Relaxed point defects in GaTi3N2 (P63/mmc)

Each is one defect in a periodic cell, named by the atoms that it adds and removes. Nearby atoms may have rearranged, and its site needn't be the most stable one. Unless it was free, the lattice is the bulk crystal's, which may come from another functional.

One interstitial Si atom (Ga18N36SiTi54), relaxed in r2SCAN with the lattice free:
109
Lattice="4.5022 7.7981 0 4.5022 -7.7981 0 0 0 -18.1866" pbc="T T T"
N 4.501 -4.361 -16.977
N 3.003 -1.737 -16.961
N 6.004 -1.74 -17.011
N 1.502 0.859 -16.976
N 4.486 0.871 -16.977
N 7.507 0.857 -16.961
N 3 3.458 -16.961
N 4.523 6.067 -16.977
N 6.004 3.459 -16.948
Ti 5.989 -3.456 -15.887
Ti 4.526 -0.869 -15.887
Ti 7.497 -0.895 -15.887
Ti 3.022 -3.48 -15.814
Ti 5.989 1.713 -15.814
Ti 4.5 4.345 -15.814
Ti 4.518 -6.094 -15.749
Ti 1.514 -0.85 -15.749
Ti 2.976 1.724 -15.749
Ga 5.479 -4.667 -13.646
Ga 1.607 -2.729 -13.646
Ga 4.358 -2.37 -13.646
Ga 6.282 0.001 -13.646
Ga 3.732 0.178 -13.646
Si 1.502 0.859 -13.646
Ga 7.346 2.562 -13.646
Ga 4.556 2.745 -13.646
Ga 2.871 4.947 -13.646
Ga 4.299 7.066 -13.646
Ti 4.518 -6.094 -11.542
Ti 3.022 -3.48 -11.477
Ti 1.514 -0.85 -11.542
Ti 2.976 1.724 -11.542
Ti 5.989 1.713 -11.477
Ti 4.5 4.345 -11.477
Ti 5.989 -3.456 -11.404
Ti 4.526 -0.869 -11.404
Ti 7.497 -0.895 -11.404
N 4.501 -4.361 -10.314
N 3.003 -1.737 -10.33
N 6.004 -1.74 -10.28
N 1.502 0.859 -10.315
N 4.486 0.871 -10.314
N 7.507 0.857 -10.33
N 3 3.458 -10.33
N 6.004 3.459 -10.343
N 4.523 6.067 -10.314
Ti 1.508 -2.601 -9.099
Ti 4.5 -2.609 -9.055
Ti 0.007 -0.004 -9.09
Ti 2.997 -0.004 -9.09
Ti 6.004 -0.003 -9.055
Ti 1.502 2.585 -9.09
Ti 4.495 2.594 -9.099
Ti 7.507 2.584 -9.099
Ti 3.007 5.19 -9.055
N 4.505 -6.073 -7.852
N 1.502 -0.872 -7.852
N 3.001 1.725 -7.852
N 3.001 -3.477 -7.846
N 6.005 -3.478 -7.838
N 4.499 -0.872 -7.838
N 7.509 -0.871 -7.838
N 6.002 1.729 -7.846
N 4.507 4.326 -7.846
Ti 4.502 -4.341 -6.715
Ti 3.002 -1.741 -6.711
Ti 6.004 -1.74 -6.7
Ti 1.502 0.859 -6.721
Ti 4.503 0.861 -6.715
Ti 7.505 0.86 -6.711
Ti 3.004 3.458 -6.711
Ti 6.004 3.459 -6.719
Ti 4.505 6.057 -6.715
Ga 4.494 -2.611 -4.552
Ga 0.003 -0.004 -4.552
Ga 2.999 -0.007 -4.552
Ga 6.005 0.003 -4.552
Ga 1.503 2.589 -4.552
Ga 4.506 2.592 -4.552
Ga 7.503 2.595 -4.552
Ga 3.011 5.185 -4.552
Ga 6.003 5.189 -4.552
Ti 4.502 -4.341 -2.389
Ti 3.002 -1.741 -2.393
Ti 6.004 -1.74 -2.404
Ti 1.502 0.859 -2.384
Ti 4.503 0.861 -2.389
Ti 7.505 0.86 -2.393
Ti 3.004 3.458 -2.393
Ti 6.004 3.459 -2.385
Ti 4.505 6.057 -2.389
N 4.505 -6.073 -1.253
N 3.001 -3.477 -1.259
N 6.005 -3.478 -1.266
N 1.502 -0.872 -1.253
N 4.499 -0.872 -1.266
N 7.509 -0.871 -1.266
N 3.001 1.725 -1.253
N 6.002 1.729 -1.259
N 4.507 4.326 -1.259
Ti 1.508 -2.601 -0.006
Ti 4.5 -2.609 -0.049
Ti 0.007 -0.004 -0.014
Ti 2.997 -0.004 -0.014
Ti 6.004 -0.003 -0.049
Ti 1.502 2.585 -0.014
Ti 4.495 2.594 -0.006
Ti 7.507 2.584 -0.006
Ti 3.007 5.19 -0.049
